Relaxed structures from a DFT study of interstitial Na at the coherent twin boundary on (111) in InP (F-43m); a rotation twin

They can include metastable forms, forms that only their symmetry keeps from distorting, and reference structures, such as a clean host or a free molecule. Many lattices were held, and may come from another functional. Learned potentials proposed many of the starting structures, and made any amorphous part.

A periodic cell with the fault and a point defect at one site (120 In, 1 Na and 120 P atoms, charge +1), relaxed in r2SCAN:
241
Lattice="12.6145 -7.283 0 0 14.566 0 0 0 34.3467" pbc="T T T"
P 10.513 3.637 2.545
P 6.308 10.92 2.545
P 10.515 -3.647 2.565
P 4.206 -0.002 2.565
P 8.414 -0.007 2.561
P 2.103 3.637 2.57
P 6.306 3.636 2.565
P 0.003 7.278 2.565
P 4.204 7.278 2.565
P 8.406 7.276 2.561
P 2.103 10.925 2.561
P 0.001 14.563 2.565
In 2.103 -1.215 3.416
In 6.31 -1.223 3.4
In 10.516 -1.219 3.416
In 0.001 2.424 3.419
In 4.205 2.424 3.419
In 8.416 2.424 3.399
In 12.612 2.428 3.399
In 2.103 6.065 3.419
In 6.306 6.063 3.416
In 10.511 6.06 3.399
In 4.209 9.711 3.399
In 8.405 9.707 3.399
P 2.102 -1.214 5.998
P 6.311 -1.232 5.978
P 10.515 -1.22 5.998
P 0.001 2.424 6.005
P 4.203 2.424 6.005
P 8.423 2.426 5.978
P 12.604 2.434 5.978
P 2.102 6.063 6.005
P 6.303 6.063 5.999
P 10.508 6.051 5.977
P 4.214 9.716 5.978
P 8.395 9.71 5.977
In 4.206 -2.428 6.847
In 8.413 -2.435 6.848
In 6.323 1.2 6.793
In 10.516 1.208 6.847
In 8.406 4.848 6.847
In 12.613 4.856 6.847
In 2.102 8.511 6.793
In 6.302 8.491 6.848
In 10.495 8.483 6.791
In 12.612 -2.431 6.864
In 2.102 1.207 6.864
In 4.206 4.852 6.865
P 4.206 -2.406 9.434
P 8.429 -2.448 9.434
P 6.429 1.137 9.384
P 10.535 1.198 9.434
P 8.385 4.834 9.434
P 12.61 4.877 9.434
P 10.382 8.418 9.382
P 6.28 8.481 9.434
P 2.1 8.634 9.384
P 2.1 1.238 9.462
P 0.022 4.834 9.461
P 4.177 4.836 9.462
In 12.421 -4.973 10.222
In 4.391 2.316 10.226
In 2.099 6.279 10.225
In 6.328 -1.263 10.315
In 2.1 -1.205 10.308
In 10.522 -1.226 10.308
In 8.457 2.424 10.315
In 12.586 2.465 10.315
In 10.486 6.019 10.315
In 6.293 6.057 10.308
In 4.228 9.748 10.315
In 8.357 9.708 10.315
Na 2.089 3.629 11.166
P 6.305 -1.217 12.882
P 10.511 -1.219 12.878
P 0.018 2.434 12.858
P 4.184 2.435 12.86
P 8.406 2.422 12.882
P 2.1 6.04 12.859
P 6.306 6.065 12.877
P 10.51 6.066 12.882
P 0 9.705 12.882
P 4.202 9.705 12.882
P 8.409 9.706 12.882
P 2.101 13.348 12.878
In 10.515 -3.645 13.737
In 0.002 -0.002 13.737
In 4.2 -0.001 13.737
In 8.41 -0.006 13.745
In 6.301 3.639 13.737
In -0.001 7.274 13.737
In 4.202 7.273 13.737
In 8.406 7.278 13.745
In 2.101 10.922 13.745
In 10.51 3.637 13.751
In 6.305 10.92 13.751
In 2.101 3.636 13.972
P 10.51 -3.65 16.309
P 4.208 -0.004 16.309
P 8.41 -0.005 16.314
P 6.308 3.634 16.309
P 10.512 3.637 16.317
P 0.002 7.281 16.308
P 4.202 7.281 16.308
P 8.409 7.278 16.314
P 12.61 7.279 16.308
P 2.102 10.92 16.314
P 6.307 10.92 16.318
P 2.102 3.637 16.47
In 8.408 -2.432 17.177
In 12.572 -2.408 17.214
In 2.102 1.161 17.214
In 6.309 1.208 17.181
In 10.511 1.21 17.177
In 4.246 4.875 17.214
In 8.41 4.851 17.177
In 2.102 8.495 17.181
In 6.308 8.492 17.177
In 10.51 8.491 17.182
In 0 12.133 17.177
In 4.204 12.133 17.177
P 8.41 -2.432 19.747
P 6.309 1.209 19.749
P 10.513 1.209 19.747
P 8.41 4.851 19.747
P 2.103 8.494 19.749
P 6.308 8.492 19.747
P 10.511 8.491 19.749
P 0.001 12.134 19.747
P 4.205 12.134 19.747
P 12.607 -2.428 19.774
P 2.103 1.2 19.774
P 4.213 4.855 19.774
In 12.61 -4.863 20.617
In 6.307 -1.22 20.609
In 10.502 -1.213 20.623
In 4.21 2.42 20.617
In 8.411 2.424 20.609
In 2.103 6.07 20.617
In 6.317 6.07 20.623
In 10.512 6.063 20.609
In -0.001 9.707 20.609
In 4.206 9.706 20.609
In 8.409 9.707 20.609
In 2.103 13.336 20.623
P 6.308 -1.219 23.179
P 10.51 -1.217 23.189
P 0.001 2.422 23.185
P 4.207 2.422 23.185
P 8.411 2.423 23.179
P 2.104 6.065 23.185
P 6.312 6.066 23.189
P 10.513 6.064 23.179
P 0.001 9.706 23.179
P 4.206 9.706 23.179
P 8.411 9.706 23.179
P 2.104 13.343 23.189
In 10.512 -3.647 24.045
In 4.207 -0.006 24.045
In 8.407 -0.003 24.047
In 2.104 3.637 24.046
In 6.31 3.636 24.045
In 10.513 3.637 24.044
In 0.001 7.28 24.045
In 4.206 7.28 24.045
In 8.415 7.28 24.047
In 2.104 10.915 24.047
In 6.308 10.92 24.043
In 0 14.56 24.045
P 10.514 -3.647 26.623
P 4.207 -0.005 26.623
P 8.411 -0.004 26.624
P 2.104 3.637 26.624
P 6.309 3.636 26.623
P 10.514 3.637 26.622
P 0.002 7.279 26.623
P 4.207 7.279 26.623
P 8.413 7.279 26.624
P 2.104 10.919 26.624
P 6.309 10.92 26.621
P 0.001 14.561 26.623
In 6.309 -1.219 27.477
In 10.514 -1.218 27.475
In 0.002 2.423 27.477
In 4.207 2.423 27.477
In 8.412 2.424 27.477
In 2.104 6.065 27.477
In 6.309 6.064 27.475
In 10.514 6.064 27.477
In 0.002 9.706 27.477
In 4.208 9.706 27.477
In 8.412 9.707 27.477
In 2.104 13.348 27.475
P 2.104 -1.216 30.048
P 10.516 -1.219 30.048
P 6.308 6.064 30.048
P 6.31 -1.218 30.051
P 0.002 2.423 30.051
P 4.207 2.423 30.051
P 8.412 2.423 30.051
P 2.105 6.065 30.051
P 10.513 6.065 30.051
P 0.003 9.707 30.051
P 4.207 9.707 30.05
P 8.411 9.706 30.051
In 8.414 -2.432 30.901
In 2.105 1.211 30.904
In 6.31 1.209 30.904
In 10.515 1.208 30.901
In 0.003 4.851 30.904
In 4.206 4.851 30.904
In 8.41 4.851 30.901
In 2.105 8.493 30.904
In 6.309 8.491 30.901
In 10.514 8.493 30.904
In 0.003 12.136 30.901
In 4.206 12.136 30.901
P 4.205 -2.429 33.476
P 8.415 -2.432 33.477
P 2.104 1.211 33.481
P 6.31 1.209 33.481
P 10.516 1.207 33.477
P 0.003 4.85 33.481
P 4.205 4.85 33.481
P 8.408 4.851 33.477
P 2.104 8.494 33.481
P 6.307 8.49 33.477
P 10.513 8.492 33.481
P 0.003 12.137 33.477
In 10.515 -3.647 34.332
In 0.002 -0.002 34.332
In 4.206 -0.002 34.332
In 8.414 -0.006 34.329
In 2.104 3.637 34.335
In 6.307 3.637 34.332
In 10.514 3.637 34.316
In 0.003 7.278 34.332
In 4.205 7.278 34.332
In 8.409 7.278 34.329
In 2.104 10.923 34.328
In 6.309 10.921 34.316
